Relaxed surfaces of Ba3Sr2Ge2N6 (C2/c)

Miller indices refer to the conventional cell with roughly a = 10.6 Å, b = 6.8 Å, c = 14.0 Å, beta = 98.8°. A slab's termination, or an adsorbate's site, needn't be the most stable one. Unless it was free, the lattice is the bulk crystal's, which may come from another functional.

A (110) slab (12 Ba, 8 Ge, 24 N and 8 Sr atoms), relaxed in r2SCAN:
52
Lattice="6.2961 0 0 -2.0298 13.6911 0 0 0 26.399" pbc="T T F"
Ba 4.416 10.312 8.041
Ba 5.178 0.154 8.466
N -0.009 8.792 8.462
Ge 1.478 7.764 8.661
N 0.664 2 8.948
Sr 2.401 3.725 8.93
N 1.348 5.992 8.863
Ba 4.83 6.493 9.097
N -0.423 12.651 9.177
N 2.935 8.578 9.365
Ge 1.786 0.779 9.769
Sr 1.158 10.641 9.841
N 3.494 1.424 10.031
N 3.299 11.683 10.414
Sr 5.491 2.62 10.849
N 3.895 4.67 10.938
Ge -1.315 12.284 10.863
N 0.926 0.378 11.54
Sr 4.1 9.306 11.529
Ba 1.8 6.422 11.576
N -0.339 11.095 11.915
Ba 1.804 13.132 12.172
Ge 4.884 5.247 12.405
N -0.923 7.114 12.381
Ba 2.26 2.811 12.511
N 0.063 4.165 12.797
N 2.784 8.382 13.602
Ba 0.587 9.736 13.888
N 3.771 5.433 14.018
Ge 4.259 7.3 13.994
Ba -0.986 13.106 14.227
N 3.186 1.452 14.484
Ba 1.047 6.126 14.823
Sr 5.044 3.242 14.87
N 1.922 12.169 14.859
Ge 4.162 0.263 15.536
N -1.048 7.877 15.461
Sr 3.652 9.927 15.55
N 5.845 0.864 15.985
N -0.647 11.123 16.368
Sr 1.689 1.906 16.558
Ge 1.062 11.769 16.63
N -0.087 3.969 17.034
N 1.241 13.587 17.222
Ba 4.314 6.054 17.302
N 1.499 6.555 17.536
Sr 0.447 8.823 17.469
N 2.183 10.547 17.451
Ge 1.37 4.784 17.738
N 2.856 3.756 17.937
Ba 3.965 12.393 17.933
Ba 4.727 2.236 18.358

A (11-1) slab (12 Ba, 8 Ge, 24 N and 8 Sr atoms), relaxed in r2SCAN:
52
Lattice="6.2961 0 0 0.4087 14.3346 0 0 0 26.987" pbc="T T F"
Sr 2.927 3.875 7.996
N 0.882 2.607 8.524
Ba 5.351 0.527 8.917
Ba 1.985 7.715 9.233
N 3.869 5.73 9.318
Ge 1.879 1.724 9.822
N 3.626 2.379 9.838
N 5.426 8.61 9.803
Ba 0.33 11.079 9.89
N 2.048 14.181 9.961
Sr 5.673 3.807 10.072
Ge 4.939 6.85 10.366
N 2.545 10.079 10.523
N 6.439 6.029 11.129
Ge 4.161 9.313 11.102
Sr 3.514 12.429 11.311
N 5.714 13.711 11.448
Ba 2.368 4.731 11.531
Ge 0.713 0.096 11.637
N 0.938 2.032 11.564
N 3.739 7.554 11.799
N 5.16 10.473 12.144
Ba 3.818 1.357 12.536
Ba 1.022 8.449 12.452
N 2.083 13.737 13.067
Sr 5.151 5.876 13.468
Sr 6.431 12.068 13.519
N 3.203 4.206 13.92
Ba 1.059 2.252 14.451
Ba 4.263 9.495 14.535
N 6.422 7.47 14.843
N 1.547 10.389 15.188
Ge 4.164 3.512 15.35
N 3.939 1.576 15.423
N 5.868 4.233 15.539
Ba 2.917 13.213 15.456
Sr 1.772 5.515 15.677
Ge 1.125 8.631 15.885
N 5.143 11.914 15.858
N 2.741 7.864 16.464
Ge 0.347 11.093 16.621
Sr 5.909 14.136 16.915
N 3.238 3.762 17.026
N 1.251 1.23 17.149
Ba 4.956 6.864 17.097
Ge 2.998 1.885 17.165
N 6.156 9.334 17.184
N 1.417 12.213 17.669
Ba 3.301 10.228 17.754
Ba 5.822 3.082 18.07
N 3.995 1.002 18.463
Sr 2.359 14.068 18.991

A (11-2) slab (18 Ba, 12 Ge, 36 N and 12 Sr atoms), relaxed in r2SCAN:
78
Lattice="6.2961 0 0 2.8472 17.056 0 0 0 28.9425" pbc="T T F"
Ba 2.612 14.586 8.053
N 6.313 3.202 8.511
Sr 5.394 7.038 8.548
Ba 4.392 11.182 8.487
N 5.451 0.154 8.708
N 7.745 12.242 8.799
Ge 0.356 1.494 8.892
Ba 3.819 3.171 8.87
N 4.904 13.909 9.003
N 6.253 9.311 9.156
Sr 6 16.324 9.157
N 3.34 5.958 9.427
Ge 7.294 10.707 9.833
Ge 6.484 13.292 9.836
N 1.729 1.142 10.087
Sr 1.79 7.713 10.479
N 7.472 14.699 10.539
Ba 1.111 4.27 10.635
N 2.491 10.169 10.823
N 5.936 6.503 10.906
Ge 4.236 5.755 11.045
N 6.031 11.791 10.972
Sr 8.971 16.555 11.212
Ba 3.366 12.888 11.307
Ba 4.773 9.112 11.629
N 4.108 3.965 11.753
N 3.267 6.559 12.541
Ba 2.61 1.441 12.562
Sr 7.526 10.798 13.081
Ba 6.651 14.595 13.093
N 4.835 0.32 13.337
Ge 3.163 4.771 13.284
N 3.985 15.6 13.327
N 1.478 4.049 13.476
Sr 5.662 2.801 13.715
Ba 6.293 6.304 13.737
N 2.476 12.815 13.879
N 5.586 9.359 14.103
Ge 2.842 16.811 14.364
Ge 3.463 14.213 14.578
N 4.169 4.609 14.84
N 0.982 1.153 15.063
Ba 3.461 7.664 15.206
Sr 4.092 11.167 15.227
N 1.98 9.92 15.466
N 4.92 13.648 15.605
N 8.617 15.424 15.615
Ge 6.591 9.197 15.659
Ba 5.95 16.429 15.849
Sr 2.228 3.17 15.861
N 6.487 7.409 16.402
Ba 7.144 12.527 16.38
N 5.646 10.004 17.189
Ba 4.981 4.856 17.314
Ba 6.388 1.08 17.635
Sr 3.63 14.469 17.73
Ge 5.518 8.213 17.898
N 3.723 2.177 17.97
N 3.819 7.465 18.036
N 0.967 3.799 18.119
Ba 2.347 9.698 18.307
N 5.13 16.326 18.404
Sr 1.668 6.255 18.464
N 8.025 12.826 18.855
Ge 3.27 0.676 19.106
Ge 2.46 3.261 19.11
N 6.414 8.01 19.516
N 3.501 4.657 19.787
Sr 6.601 14.7 19.785
N 4.85 0.059 19.939
N 2.009 1.726 20.143
Ba 5.935 10.797 20.073
Ge 3.102 12.475 20.05
N 4.303 13.814 20.234
Sr 4.36 6.93 20.395
N 3.441 10.766 20.432
Ba 5.362 2.786 20.455
Ba 3.693 16.438 20.889

A (112) slab (18 Ba, 12 Ge, 36 N and 12 Sr atoms), relaxed in r2SCAN:
78
Lattice="6.2961 0 0 -0.6107 18.8029 0 0 0 28.5094" pbc="T T F"
Sr 0.971 7.301 7.84
Sr 3.934 5.046 8.357
Ba -0.113 18.583 8.485
N 3.04 0.178 8.703
N 5.817 8.998 8.702
Ba 3.242 10.197 8.776
N 3.151 7.357 8.957
Ge 3.793 1.632 9.357
N 5.918 6.035 9.497
N 3.001 3.26 9.6
N 5.69 16.401 9.609
Ge 4.892 7.607 9.657
Ba 4.298 14.159 9.75
Ge -0.235 9.99 10.316
N 5.006 11.519 10.333
N 5.312 1.42 10.378
Ba 0.538 3.729 10.462
N 2.037 14.877 10.638
Ba 3.348 17.494 10.734
N 1.498 10.174 10.909
Ge 0.512 15.896 10.956
Ba 1.808 7.453 11.329
N 5.037 8.519 11.325
Sr 0.778 12.79 11.436
Sr 3.628 3.017 12.084
N 1.006 17.289 12.239
Sr 3.564 10.711 12.267
N 5.67 14.941 12.307
Sr 0.169 0.731 12.539
N 2.039 5.022 12.912
Ba 5.304 6.256 13.039
N 5.721 3.373 13.23
Ba 2.86 14.985 13.368
Ge -0.273 16.465 13.437
N 2.025 12.374 13.507
N 4.59 17.632 13.741
Ge 1.112 3.603 13.928
Ba 0.373 10.01 13.94
N 2.114 2.039 13.972
N 1.142 7.564 14.538
Ge 2.144 6 14.582
Ba 2.272 18.395 14.569
N 4.352 10.774 14.768
N 0.62 16.031 15.002
Ge 2.918 11.941 15.072
Ba -0.214 13.42 15.141
N 3.832 6.229 15.28
Ba 4.249 3.347 15.471
N 1.217 4.58 15.597
Sr 3.087 8.871 15.97
N 3.271 13.465 16.203
Sr 5.377 17.695 16.242
N 1.64 11.116 16.27
Sr 5.924 6.585 16.425
Sr 1.867 15.616 17.073
N 4.515 1.084 17.184
Ba 1.448 2.149 17.18
Ge 2.133 12.51 17.553
N 1.147 18.231 17.6
Ba 5.593 10.911 17.775
N 0.608 13.529 17.871
Ba 2.718 5.874 18.047
N 4.24 8.182 18.131
N 3.936 16.886 18.177
Ge 2.88 18.415 18.194
Ba 4.644 14.247 18.759
Ge 4.66 1.996 18.853
N 0.255 6.342 18.909
N 3.251 12.004 18.9
N 3.634 3.568 19.013
Ge 5.759 7.971 19.152
N 0.105 2.245 19.553
Ba 5.699 18.209 19.733
N 3.735 0.605 19.807
N 0.216 9.424 19.807
Ba 2.758 9.822 20.024
Sr 5.618 4.557 20.152
Sr 2.285 2.302 20.669
